Relaxed structures from a DFT study of these cases:
- a 2-atom Cu cluster on monolayer MoTe2
- a single Cu adatom on monolayer MoTe2
- a 3-atom Cu cluster on monolayer MoTe2
- a 4-atom Cu cluster on monolayer MoTe2
- a 5-atom Cu cluster on monolayer MoTe2
- a 6-atom Cu cluster on monolayer MoTe2

They can include metastable forms and reference structures, such as a clean host or a free molecule. Learned potentials proposed many of the starting structures, and made any amorphous part.

A slab (Cu5Mo16Te32, net moment 1 μB), relaxed in PBEsol:
53
Lattice="13.9651 0 0 6.9826 12.0942 0 0 0 21.7983" pbc="T T F"
Te 1.745 1.007 1.95
Te 5.241 1.007 1.933
Te 8.736 1.005 1.93
Te 3.478 4.024 1.94
Te 6.974 4.031 1.937
Te 13.964 4.032 1.95
Te 5.232 7.048 1.937
Te 8.728 7.055 1.917
Te 12.224 7.058 1.925
Te 15.712 7.059 1.933
Te 10.479 10.081 1.925
Te 13.972 10.083 1.925
Te 17.457 10.087 1.93
Te 12.22 1.008 1.958
Te 10.479 4.028 1.959
Te 6.982 10.085 1.96
Mo 5.23 3.019 3.741
Mo 8.706 3.006 3.741
Mo 17.449 6.043 3.741
Mo 6.992 6.053 3.738
Mo 10.47 6.079 3.732
Mo 13.965 6.067 3.738
Mo 8.754 9.051 3.732
Mo 12.227 9.075 3.728
Mo 15.714 9.079 3.734
Mo 19.176 9.06 3.741
Mo 10.491 12.084 3.738
Mo 13.973 12.093 3.734
Mo 13.969 0.013 3.76
Mo 12.233 3.021 3.76
Mo 15.702 3.018 3.752
Mo 17.447 12.089 3.751
Te 5.252 1.003 5.544
Te 6.97 4.033 5.544
Te 10.45 4.043 5.508
Te 5.232 7.043 5.544
Te 12.22 7.077 5.543
Te 15.714 7.07 5.544
Te 6.981 10.052 5.508
Te 10.493 10.068 5.543
Te 13.968 10.08 5.538
Te 1.773 1.006 5.557
Te 8.721 1.004 5.562
Te 12.188 0.99 5.598
Te 3.488 4.03 5.552
Te 13.977 4.056 5.557
Te 8.73 7.056 5.555
Te 17.449 10.074 5.562
Cu 11.242 3.041 7.671
Cu 6.508 11.24 7.671
Cu 0.836 1.106 7.893
Cu 13.594 3.195 7.893
Cu 12.498 1.169 8.272

A slab (Cu5Mo16Te32, net moment 1 μB), relaxed in rev-vdW-DF2:
53
Lattice="14.1524 0 0 7.0762 12.2564 0 0 0 22.0907" pbc="T T F"
Te 1.773 1.021 1.988
Te 5.313 1.021 1.979
Te 8.847 1.021 1.972
Te 12.385 1.022 1.99
Te 3.531 4.082 1.985
Te 7.07 4.085 1.987
Te 10.614 4.085 1.996
Te 14.154 4.089 1.988
Te 5.304 7.144 1.987
Te 8.845 7.149 1.971
Te 12.384 7.153 1.975
Te 15.924 7.154 1.979
Te 7.076 10.213 1.996
Te 10.618 10.212 1.975
Te 14.156 10.216 1.974
Te 17.691 10.215 1.972
Mo 0.007 0.005 3.798
Mo 8.83 3.049 3.793
Mo 5.302 3.06 3.795
Mo 12.392 3.067 3.798
Mo 15.916 3.061 3.797
Mo 7.085 6.133 3.796
Mo 14.153 6.148 3.788
Mo 17.684 6.126 3.795
Mo 10.609 6.152 3.788
Mo 8.863 9.176 3.788
Mo 12.389 9.196 3.785
Mo 15.924 9.199 3.786
Mo 19.439 9.187 3.794
Mo 10.633 12.247 3.788
Mo 17.677 12.249 3.788
Mo 14.159 12.255 3.786
Te 1.791 1.022 5.604
Te 5.32 1.016 5.604
Te 8.842 1.015 5.615
Te 12.357 1.006 5.615
Te 3.535 4.084 5.61
Te 7.068 4.085 5.605
Te 10.599 4.087 5.581
Te 14.163 4.104 5.605
Te 5.303 7.143 5.605
Te 8.847 7.151 5.616
Te 12.383 7.166 5.604
Te 15.923 7.164 5.604
Te 7.07 10.2 5.581
Te 10.628 10.206 5.604
Te 14.156 10.216 5.599
Te 17.683 10.214 5.615
Cu 11.351 3.073 7.846
Cu 6.572 11.354 7.849
Cu 0.808 1.091 7.979
Cu 13.733 3.218 7.983
Cu 12.642 1.168 8.423

A slab (Cu5Mo16Te32, net moment 1 μB), relaxed in PBEsol:
53
Lattice="13.9651 0 0 6.9826 12.0942 0 0 0 21.7983" pbc="T T F"
Te 1.765 1.017 1.901
Te 12.2 1.015 1.937
Te 3.498 4.028 1.904
Te 13.944 4.038 1.925
Te 5.239 7.034 1.902
Te 8.73 7.035 1.913
Te 15.695 7.07 1.925
Te 10.492 10.087 1.913
Te 17.441 10.092 1.937
Te 5.249 0.996 1.954
Te 8.751 0.995 1.98
Te 6.999 4.027 1.954
Te 10.48 4.034 1.959
Te 12.2 7.066 1.958
Te 6.982 10.079 1.958
Te 13.966 10.072 1.96
Mo 13.98 0.077 3.708
Mo 5.227 3.029 3.736
Mo 15.71 3.041 3.703
Mo 13.962 6.049 3.735
Mo 17.441 6.039 3.703
Mo 6.984 6.069 3.739
Mo 8.79 9.035 3.708
Mo 19.143 9.02 3.709
Mo 10.456 12.082 3.739
Mo 8.745 3.023 3.764
Mo 12.229 3.021 3.756
Mo 10.453 6.051 3.758
Mo 12.205 9.086 3.758
Mo 15.717 9.063 3.756
Mo 13.974 12.08 3.764
Mo 17.49 12.074 3.786
Te 6.994 10.072 5.434
Te 5.232 1.01 5.542
Te 1.77 1.057 5.544
Te 3.477 4.04 5.524
Te 6.978 4.034 5.541
Te 13.982 4.043 5.541
Te 5.207 7.009 5.545
Te 15.709 7.035 5.541
Te 12.224 7.053 5.548
Te 8.731 1.006 5.568
Te 12.248 1.018 5.599
Te 10.485 4.038 5.565
Te 8.696 7.081 5.585
Te 17.462 10.048 5.599
Te 10.435 10.093 5.585
Te 13.965 10.066 5.565
Cu 0.089 0.007 7.249
Cu 5.276 8.99 7.248
Cu 7.556 8.328 7.6
Cu 8.786 10.459 7.6
Cu 6.681 10.253 8.668

A slab (Cu5Mo16Te32, net moment 0.9 μB), relaxed in rev-vdW-DF2:
53
Lattice="14.1524 0 0 7.0762 12.2564 0 0 0 22.0907" pbc="T T F"
Te 1.793 1.033 1.939
Te 3.549 4.08 1.948
Te 5.309 7.123 1.939
Te 5.324 1.012 2.002
Te 8.863 1.011 2.03
Te 12.361 1.03 1.977
Te 7.093 4.076 2.002
Te 10.616 4.089 2.009
Te 14.132 4.095 1.973
Te 8.849 7.129 1.965
Te 12.363 7.161 2.008
Te 15.903 7.163 1.974
Te 7.078 10.212 1.966
Te 10.634 10.221 1.965
Te 14.15 10.211 2.009
Te 17.672 10.229 1.977
Mo 14.167 0.058 3.74
Mo 19.417 9.15 3.74
Mo 5.298 3.069 3.792
Mo 8.861 3.063 3.824
Mo 12.39 3.061 3.808
Mo 15.924 3.083 3.753
Mo 7.075 6.146 3.788
Mo 10.597 6.13 3.817
Mo 14.146 6.132 3.791
Mo 17.675 6.117 3.753
Mo 8.886 9.169 3.755
Mo 12.374 9.207 3.817
Mo 15.927 9.188 3.808
Mo 10.599 12.249 3.788
Mo 14.161 12.243 3.824
Mo 17.725 12.237 3.834
Te 7.073 10.216 5.495
Te 5.298 1.024 5.605
Te 8.858 1.014 5.632
Te 12.433 1.017 5.646
Te 1.773 1.06 5.582
Te 3.524 4.093 5.585
Te 7.07 4.093 5.605
Te 10.627 4.087 5.63
Te 14.168 4.094 5.598
Te 5.276 7.126 5.584
Te 12.385 7.149 5.615
Te 15.922 7.132 5.598
Te 8.806 7.184 5.638
Te 10.565 10.23 5.637
Te 14.157 10.202 5.63
Te 17.719 10.173 5.647
Cu 0.13 0.05 7.497
Cu 5.328 9.049 7.501
Cu 7.649 8.433 7.744
Cu 8.903 10.604 7.741
Cu 6.785 10.38 8.834

A slab (Cu6Mo16Te32), relaxed in r2SCAN+rVV10:
54
Lattice="14.1584 0 0 7.0792 12.2615 0 0 0 22.1" pbc="T T F"
Te 1.785 1.015 2.031
Te 5.298 1.016 2.027
Te 8.84 1.019 2.006
Te 12.391 1.021 1.988
Te 3.544 4.088 1.989
Te 7.073 4.086 1.993
Te 10.617 4.089 1.991
Te 14.161 4.088 1.989
Te 15.934 7.15 1.985
Te 5.308 7.151 1.99
Te 8.847 7.157 1.991
Te 12.388 7.161 2.005
Te 7.081 10.213 1.986
Te 10.62 10.232 2.027
Te 14.159 10.218 2.013
Te 17.703 10.213 1.982
Mo 5.303 3.081 3.797
Mo 8.845 3.084 3.788
Mo 12.389 3.066 3.788
Mo 15.934 3.098 3.792
Mo 3.539 6.128 3.785
Mo 7.078 6.132 3.783
Mo 10.602 6.126 3.788
Mo 14.176 6.126 3.784
Mo 5.312 9.197 3.782
Mo 8.831 9.192 3.795
Mo 12.39 9.201 3.8
Mo 15.951 9.183 3.785
Mo 17.712 12.245 3.781
Mo 21.215 12.238 3.79
Mo 10.634 12.256 3.834
Mo 14.151 12.258 3.8
Te 8.869 1.026 5.552
Te 12.38 1.019 5.584
Te 1.716 1.053 5.563
Te 3.54 4.104 5.598
Te 7.079 4.104 5.59
Te 10.618 4.089 5.587
Te 14.154 4.096 5.587
Te 8.835 7.145 5.59
Te 12.394 7.136 5.557
Te 15.941 7.147 5.588
Te 5.309 7.153 5.576
Te 7.065 10.207 5.596
Te 10.597 10.178 5.64
Te 14.196 10.197 5.605
Te 17.71 10.209 5.586
Te 5.335 1.061 5.653
Cu 3.262 0.173 7.314
Cu 7.749 0.237 7.686
Cu 12.515 8.463 7.723
Cu 13.693 10.471 8.141
Cu 5.448 0.257 8.188
Cu 11.338 10.461 8.156

A slab (Cu6Mo16Te32), relaxed in r2SCAN+rVV10:
54
Lattice="14.1584 0 0 7.0792 12.2615 0 0 0 22.1" pbc="T T F"
Te 1.772 1.023 2.01
Te 5.308 1.023 2.011
Te 8.851 1.021 1.99
Te 12.387 1.021 1.99
Te 3.539 4.085 2.011
Te 7.073 4.083 2.013
Te 10.619 4.088 1.998
Te 14.164 4.083 2.013
Te 5.309 7.154 1.99
Te 8.85 7.152 1.998
Te 12.387 7.152 1.997
Te 15.929 7.155 1.99
Te 7.078 10.217 1.99
Te 10.618 10.225 2.013
Te 14.161 10.217 1.99
Te 17.698 10.218 1.989
Mo 3.539 0.01 3.8
Mo 1.778 3.06 3.802
Mo 5.301 3.06 3.802
Mo 8.863 3.052 3.792
Mo 12.374 3.051 3.792
Mo 7.074 6.149 3.792
Mo 10.619 6.131 3.799
Mo 17.698 6.149 3.788
Mo 14.163 6.15 3.791
Mo 8.83 9.191 3.792
Mo 12.407 9.19 3.791
Mo 15.93 9.197 3.785
Mo 19.467 9.197 3.785
Mo 14.174 12.252 3.788
Mo 17.698 12.26 3.784
Mo 21.222 12.253 3.788
Te 1.74 1.004 5.614
Te 5.339 1.004 5.614
Te 8.86 1.012 5.592
Te 12.378 1.012 5.592
Te 3.539 4.122 5.614
Te 7.09 4.093 5.567
Te 10.619 4.085 5.594
Te 14.148 4.094 5.567
Te 5.306 7.167 5.592
Te 8.847 7.154 5.594
Te 12.392 7.154 5.594
Te 15.93 7.167 5.592
Te 7.066 10.214 5.592
Te 10.619 10.206 5.566
Te 14.172 10.213 5.592
Te 17.698 10.218 5.579
Cu 5.853 3.367 7.672
Cu 15.39 3.371 7.668
Cu 10.619 11.63 7.678
Cu 2.362 1.357 8.139
Cu 4.719 1.356 8.145
Cu 3.542 3.4 8.138

A slab (Cu6Mo16Te32), relaxed in r2SCAN+rVV10:
54
Lattice="14.1584 0 0 7.0792 12.2615 0 0 0 22.1" pbc="T T F"
Te 1.774 1.019 2.013
Te 5.31 1.021 2.01
Te 8.844 1.019 2.013
Te 12.388 1.022 1.996
Te 3.541 4.089 1.989
Te 7.079 4.089 1.99
Te 10.619 4.087 1.996
Te 14.158 4.087 1.996
Te 5.309 7.152 1.987
Te 8.847 7.153 1.991
Te 12.389 7.159 2.014
Te 15.93 7.153 1.99
Te 7.078 10.216 1.991
Te 10.62 10.217 2.01
Te 14.157 10.219 2.011
Te 17.699 10.216 1.991
Mo 5.31 3.084 3.789
Mo 8.844 3.085 3.792
Mo 12.389 3.065 3.796
Mo 15.934 3.085 3.791
Mo 3.543 6.133 3.785
Mo 7.076 6.133 3.785
Mo 10.599 6.125 3.792
Mo 14.178 6.125 3.792
Mo 5.31 9.192 3.785
Mo 8.834 9.188 3.79
Mo 12.389 9.207 3.801
Mo 15.942 9.188 3.79
Mo 17.713 12.249 3.792
Mo 21.222 12.248 3.791
Mo 10.627 12.255 3.798
Mo 14.151 12.256 3.8
Te 1.76 1.027 5.564
Te 8.859 1.028 5.566
Te 12.389 1.02 5.594
Te 5.308 1.055 5.613
Te 3.543 4.103 5.592
Te 7.076 4.102 5.592
Te 10.618 4.088 5.593
Te 14.16 4.088 5.593
Te 8.834 7.147 5.593
Te 12.389 7.139 5.565
Te 15.943 7.148 5.592
Te 5.309 7.152 5.581
Te 7.067 10.208 5.592
Te 10.59 10.203 5.618
Te 14.187 10.202 5.617
Te 17.71 10.208 5.592
Cu 12.396 8.589 7.649
Cu 2.989 0.319 7.669
Cu 7.618 0.332 7.669
Cu 5.304 0.354 8.129
Cu 11.209 10.569 8.136
Cu 13.569 10.576 8.136

A slab (Cu6Mo16Te32), relaxed in r2SCAN+rVV10:
54
Lattice="14.1584 0 0 7.0792 12.2615 0 0 0 22.1" pbc="T T F"
Te 1.766 1.025 1.997
Te 5.304 1.015 1.995
Te 8.849 0.988 1.983
Te 12.388 1.02 1.998
Te 3.535 4.095 1.986
Te 7.087 4.084 1.992
Te 10.649 4.102 1.98
Te 14.169 4.09 2.001
Te 5.294 7.154 1.986
Te 8.855 7.165 1.989
Te 12.384 7.157 2.021
Te 15.922 7.155 2.014
Te 7.072 10.218 1.999
Te 10.616 10.222 2.006
Te 14.152 10.221 2.023
Te 17.7 10.208 2.003
Mo 8.902 3.035 3.744
Mo 3.525 0.007 3.793
Mo 7.069 0.017 3.807
Mo 14.157 0.001 3.792
Mo 1.776 3.066 3.79
Mo 5.286 3.057 3.773
Mo 12.406 3.064 3.79
Mo 3.54 6.125 3.797
Mo 10.599 6.13 3.802
Mo 14.158 6.125 3.808
Mo 7.077 6.162 3.765
Mo 5.308 9.19 3.794
Mo 8.838 9.207 3.793
Mo 12.377 9.203 3.812
Mo 15.934 9.199 3.809
Mo 17.705 12.248 3.793
Te 7.117 4.077 5.53
Te 1.759 1.025 5.594
Te 5.29 1.044 5.607
Te 8.854 1.029 5.579
Te 12.397 1.017 5.589
Te 3.561 4.093 5.615
Te 10.62 4.076 5.576
Te 14.171 4.079 5.596
Te 5.311 7.122 5.61
Te 15.93 7.149 5.6
Te 8.82 7.158 5.598
Te 12.38 7.15 5.599
Te 7.072 10.226 5.593
Te 10.603 10.228 5.596
Te 14.156 10.223 5.601
Te 17.709 10.212 5.6
Cu 5.746 2.653 7.631
Cu 5.562 5.13 7.566
Cu 7.862 6.02 7.729
Cu 8.091 2.095 7.79
Cu 9.358 4.141 7.803
Cu 7.238 4.032 8.816

A slab (Cu6Mo16Te32), relaxed in r2SCAN+rVV10:
54
Lattice="14.1584 0 0 7.0792 12.2615 0 0 0 22.1" pbc="T T F"
Te 1.767 1.02 1.995
Te 5.307 1.024 1.997
Te 8.842 0.994 1.984
Te 12.383 1.016 1.998
Te 3.54 4.084 1.998
Te 7.084 4.09 1.999
Te 10.645 4.094 1.976
Te 14.168 4.086 2.002
Te 15.927 7.149 2.019
Te 5.282 7.161 1.985
Te 8.868 7.172 1.976
Te 12.388 7.152 2.019
Te 7.071 10.216 1.999
Te 10.623 10.227 2.002
Te 14.155 10.218 2.019
Te 17.694 10.216 2.002
Mo 3.531 0.009 3.792
Mo 7.063 0.011 3.804
Mo 14.156 -0.001 3.79
Mo 8.901 3.042 3.75
Mo 1.773 3.053 3.792
Mo 5.293 3.055 3.789
Mo 12.4 3.059 3.788
Mo 3.541 6.112 3.805
Mo 10.602 6.121 3.796
Mo 14.159 6.121 3.808
Mo 7.085 6.188 3.75
Mo 8.851 9.208 3.788
Mo 12.38 9.201 3.808
Mo 15.935 9.2 3.809
Mo 19.459 9.2 3.795
Mo 17.697 12.252 3.795
Te 7.133 4.119 5.522
Te 1.759 1.016 5.595
Te 5.298 1.03 5.627
Te 8.834 1.033 5.589
Te 12.394 1.016 5.589
Te 3.541 4.072 5.626
Te 10.62 4.069 5.586
Te 14.165 4.073 5.595
Te 5.311 7.134 5.589
Te 12.379 7.147 5.595
Te 15.928 7.149 5.6
Te 8.835 7.163 5.586
Te 7.077 10.226 5.588
Te 10.61 10.231 5.595
Te 14.155 10.22 5.6
Te 17.703 10.221 5.603
Cu 5.47 3.167 7.43
Cu 7.727 2.166 7.668
Cu 5.742 5.619 7.672
Cu 9.311 3.991 7.804
Cu 8.116 6.068 7.805
Cu 7.172 4.143 8.787

A slab (Cu6Mo16Te32), relaxed in PBEsol:
54
Lattice="13.9651 0 0 6.9826 12.0942 0 0 0 21.7983" pbc="T T F"
Te 12.219 1.007 1.926
Te 3.496 4.032 1.927
Te 6.978 4.032 1.927
Te 10.473 4.032 1.926
Te 13.966 4.032 1.926
Te 5.237 7.055 1.923
Te 8.725 7.059 1.927
Te 15.714 7.059 1.928
Te 6.985 10.074 1.928
Te 17.454 10.074 1.928
Te 1.756 1.002 1.955
Te 5.238 1.004 1.958
Te 8.717 1.001 1.956
Te 12.22 7.069 1.957
Te 10.479 10.079 1.958
Te 13.96 10.081 1.958
Mo 5.237 3.038 3.742
Mo 8.724 3.047 3.735
Mo 12.22 3.023 3.735
Mo 15.715 3.047 3.735
Mo 3.494 6.049 3.73
Mo 6.979 6.049 3.73
Mo 10.451 6.039 3.734
Mo 13.988 6.039 3.735
Mo 5.237 9.067 3.73
Mo 8.716 9.063 3.743
Mo 15.722 9.064 3.742
Mo 17.474 12.079 3.735
Mo 20.929 12.079 3.735
Mo 12.22 9.086 3.763
Mo 10.485 12.087 3.759
Mo 13.953 12.087 3.761
Te 1.725 1.02 5.512
Te 8.75 1.021 5.513
Te 12.219 1.009 5.545
Te 3.492 4.048 5.548
Te 6.982 4.048 5.548
Te 10.474 4.031 5.544
Te 13.964 4.031 5.545
Te 8.713 7.047 5.548
Te 12.219 7.028 5.512
Te 15.726 7.047 5.548
Te 5.237 7.055 5.535
Te 6.968 10.069 5.548
Te 17.471 10.069 5.548
Te 5.236 1.041 5.592
Te 10.444 10.064 5.594
Te 13.995 10.062 5.595
Cu 2.937 0.323 7.602
Cu 7.532 0.331 7.602
Cu 12.224 8.449 7.586
Cu 5.234 0.362 8.108
Cu 11.042 10.413 8.11
Cu 13.399 10.417 8.11

A slab (Cu6Mo16Te32), relaxed in rev-vdW-DF2:
54
Lattice="14.1524 0 0 7.0762 12.2564 0 0 0 22.0907" pbc="T T F"
Te 1.775 1.018 1.996
Te 5.305 1.02 1.994
Te 8.842 1.019 1.996
Te 12.383 1.023 1.981
Te 3.539 4.087 1.972
Te 7.075 4.086 1.973
Te 10.616 4.085 1.981
Te 14.151 4.085 1.98
Te 5.307 7.15 1.969
Te 8.845 7.15 1.973
Te 12.383 7.154 1.997
Te 15.922 7.151 1.973
Te 7.076 10.213 1.973
Te 10.615 10.216 1.994
Te 14.153 10.213 1.993
Te 17.69 10.212 1.974
Mo 5.307 3.081 3.788
Mo 8.841 3.084 3.79
Mo 12.383 3.064 3.798
Mo 15.926 3.084 3.789
Mo 3.541 6.13 3.781
Mo 7.073 6.13 3.781
Mo 10.595 6.122 3.792
Mo 14.172 6.122 3.791
Mo 5.307 9.189 3.781
Mo 8.831 9.184 3.787
Mo 12.383 9.203 3.8
Mo 15.936 9.184 3.789
Mo 17.705 12.243 3.791
Mo 21.214 12.243 3.79
Mo 10.623 12.251 3.803
Mo 14.144 12.251 3.799
Te 1.758 1.028 5.581
Te 5.309 1.05 5.624
Te 8.854 1.027 5.58
Te 12.384 1.018 5.609
Te 3.541 4.102 5.605
Te 7.073 4.102 5.606
Te 10.611 4.087 5.609
Te 14.156 4.087 5.609
Te 5.307 7.149 5.593
Te 8.829 7.145 5.606
Te 12.384 7.139 5.58
Te 15.937 7.143 5.606
Te 7.064 10.203 5.605
Te 10.591 10.198 5.626
Te 14.175 10.201 5.625
Te 17.704 10.203 5.606
Cu 2.958 0.339 7.772
Cu 7.654 0.344 7.773
Cu 12.386 8.535 7.761
Cu 5.305 0.369 8.223
Cu 11.186 10.55 8.225
Cu 13.582 10.553 8.226

A slab (Cu6Mo16Te32), relaxed in PBEsol:
54
Lattice="13.9651 0 0 6.9826 12.0942 0 0 0 21.7983" pbc="T T F"
Te 1.744 1.007 1.927
Te 5.236 1.015 1.94
Te 8.719 0.987 1.927
Te 12.214 1.003 1.932
Te 3.497 4.027 1.94
Te 10.494 4.039 1.918
Te 13.976 4.029 1.938
Te 5.214 7.058 1.926
Te 8.745 7.069 1.918
Te 6.976 10.076 1.932
Te 10.477 10.089 1.938
Te 17.454 10.077 1.936
Te 6.986 4.033 1.958
Te 15.712 7.05 1.954
Te 12.215 7.052 1.955
Te 13.961 10.082 1.953
Mo 0 0 3.733
Mo 3.482 0.012 3.737
Mo 1.751 3.009 3.737
Mo 8.781 3.001 3.713
Mo 12.227 3.018 3.732
Mo 10.454 6.035 3.747
Mo 6.989 6.104 3.712
Mo 8.728 9.081 3.733
Mo 15.717 9.075 3.749
Mo 19.194 9.072 3.738
Mo 17.454 12.086 3.738
Mo 6.967 0.011 3.754
Mo 5.219 3.013 3.752
Mo 3.493 6.028 3.754
Mo 13.965 6.037 3.75
Mo 12.211 9.076 3.75
Te 1.734 1.001 5.55
Te 8.718 1.013 5.55
Te 12.227 1.001 5.54
Te 13.971 4.017 5.545
Te 7.037 4.063 5.508
Te 5.236 7.043 5.549
Te 8.716 7.07 5.55
Te 12.213 7.051 5.546
Te 6.98 10.088 5.54
Te 10.465 10.091 5.545
Te 5.224 1.009 5.59
Te 3.485 4.02 5.59
Te 10.481 4.013 5.551
Te 15.707 7.054 5.551
Te 13.963 10.076 5.552
Te 17.461 10.081 5.553
Cu 5.35 3.096 7.38
Cu 7.592 2.098 7.612
Cu 5.616 5.535 7.616
Cu 9.177 3.915 7.751
Cu 7.983 5.989 7.752
Cu 7.044 4.068 8.753

A slab (Cu6Mo16Te32), relaxed in rev-vdW-DF2:
54
Lattice="14.1524 0 0 7.0762 12.2564 0 0 0 22.0907" pbc="T T F"
Te 1.766 1.02 1.974
Te 5.306 1.022 1.977
Te 8.839 0.998 1.971
Te 12.377 1.017 1.981
Te 3.538 4.084 1.977
Te 7.083 4.09 1.982
Te 10.637 4.091 1.962
Te 14.16 4.085 1.983
Te 12.384 7.15 2.001
Te 15.92 7.147 2.002
Te 5.284 7.156 1.971
Te 8.862 7.167 1.963
Te 7.069 10.211 1.981
Te 10.618 10.221 1.983
Te 14.15 10.214 2.002
Te 17.686 10.211 1.985
Mo -0.001 -0.001 3.786
Mo 3.53 0.009 3.787
Mo 7.061 0.011 3.803
Mo 8.892 3.044 3.758
Mo 1.772 3.053 3.787
Mo 5.292 3.056 3.785
Mo 12.394 3.06 3.787
Mo 3.541 6.109 3.803
Mo 10.6 6.119 3.794
Mo 14.152 6.118 3.805
Mo 7.081 6.179 3.757
Mo 8.847 9.204 3.787
Mo 12.375 9.198 3.805
Mo 15.928 9.196 3.807
Mo 19.45 9.194 3.794
Mo 17.687 12.247 3.794
Te 7.118 4.109 5.546
Te 1.76 1.016 5.605
Te 5.293 1.036 5.635
Te 8.829 1.032 5.607
Te 12.389 1.015 5.601
Te 3.544 4.066 5.635
Te 10.616 4.07 5.601
Te 14.162 4.072 5.607
Te 5.309 7.13 5.607
Te 12.375 7.145 5.608
Te 15.922 7.145 5.613
Te 8.832 7.158 5.601
Te 7.073 10.222 5.602
Te 10.607 10.229 5.607
Te 14.148 10.217 5.614
Te 17.694 10.216 5.618
Cu 5.457 3.156 7.603
Cu 7.75 2.152 7.779
Cu 5.74 5.643 7.78
Cu 9.361 3.998 7.902
Cu 8.145 6.109 7.901
Cu 7.205 4.162 8.897
